Computed properties of NaAlSnTe4 (I-4)

NaAlSnTe4 was built from NaAlSnSe4 (I-4; itself a constructed crystal) by replacing Se by Te.

Method
We optimised the atoms and lattice with plane-wave r2SCAN in our DFT code, keeping the symmetry. We then ran the hybrid HSE06 (our DFT code) on the result. For comparison we relaxed it with PBEsol (our DFT code) and the machine-learned potential PET-OMat-S.

Computing times, on virtual CPUs of a shared AMD EPYC server
Method | k-points | One run
r2SCAN (our DFT code) | 5×5×5 | 57 s on 1 CPU
PBEsol (our DFT code) | 5×5×5 | 35 s on 1 CPU
SCAN (GPAW) | 5×5×5 | not given
MS1 (VASP) | 5×5×5 | not given
SCAN0 (VASP) | 3×3×3 | not given
HSE06 (our DFT code) | 3×3×3 | 54 s on 1 CPU
PET-OMat-S | n/a | under 1 s on 1 CPU
One run is the wall time to compute the 7-atom cell from scratch, at fixed geometry with those k-points, plus any analysis of its bands, orbitals and charges, which differs between methods.

Spin-orbit coupling is left out of the properties listed below, though the crystal holds Te.

Structure
The crystal is tetragonal, I-4 (No. 82), with a = 7.050 Å, c = 10.586 Å. Its sites are Na 2a (0, 0, 0); Al 2d (1/2, 0, 1/4); Te 8g (0.282, 0.261, 0.1481); Sn 2b (0, 0, 1/2). Na has 4 Te at 3.13 Å; Al has 4 Te at 2.63 Å; Sn has 4 Te at 2.77 Å.

Properties
Property | Method and value
Band gap (eV) | r2SCAN gives 1.54, HSE06 gives 1.98, PBEsol gives 1.09
Formation energy (eV/atom) | r2SCAN gives −0.548, PBEsol gives −0.379, PET-OMat-S gives −0.455
Volume per atom (Å³) | r2SCAN gives 37.58, PBEsol gives 35.75, PET-OMat-S gives 38.85
Mean static permittivity | r2SCAN gives 9.0
Bulk modulus (GPa) | PBEsol gives 15, PET-OMat-S gives 14
Harmonic-mean electron mass (m_e) | r2SCAN gives 0.520, PBEsol gives 0.419
Long-wavelength refractive index | r2SCAN gives 2.53

In r2SCAN the gap is indirect; the valence edge is mainly Te p; the conduction edge is mainly Te p and Sn s. SCAN0 typically makes a semiconductor's gap 0.7 eV too wide. The hybrid SCAN0 in the program VASP disagrees on the band gap, giving 2.79 eV.

Stability
At 0 K, r2SCAN finds no imaginary vibration at the zone centre.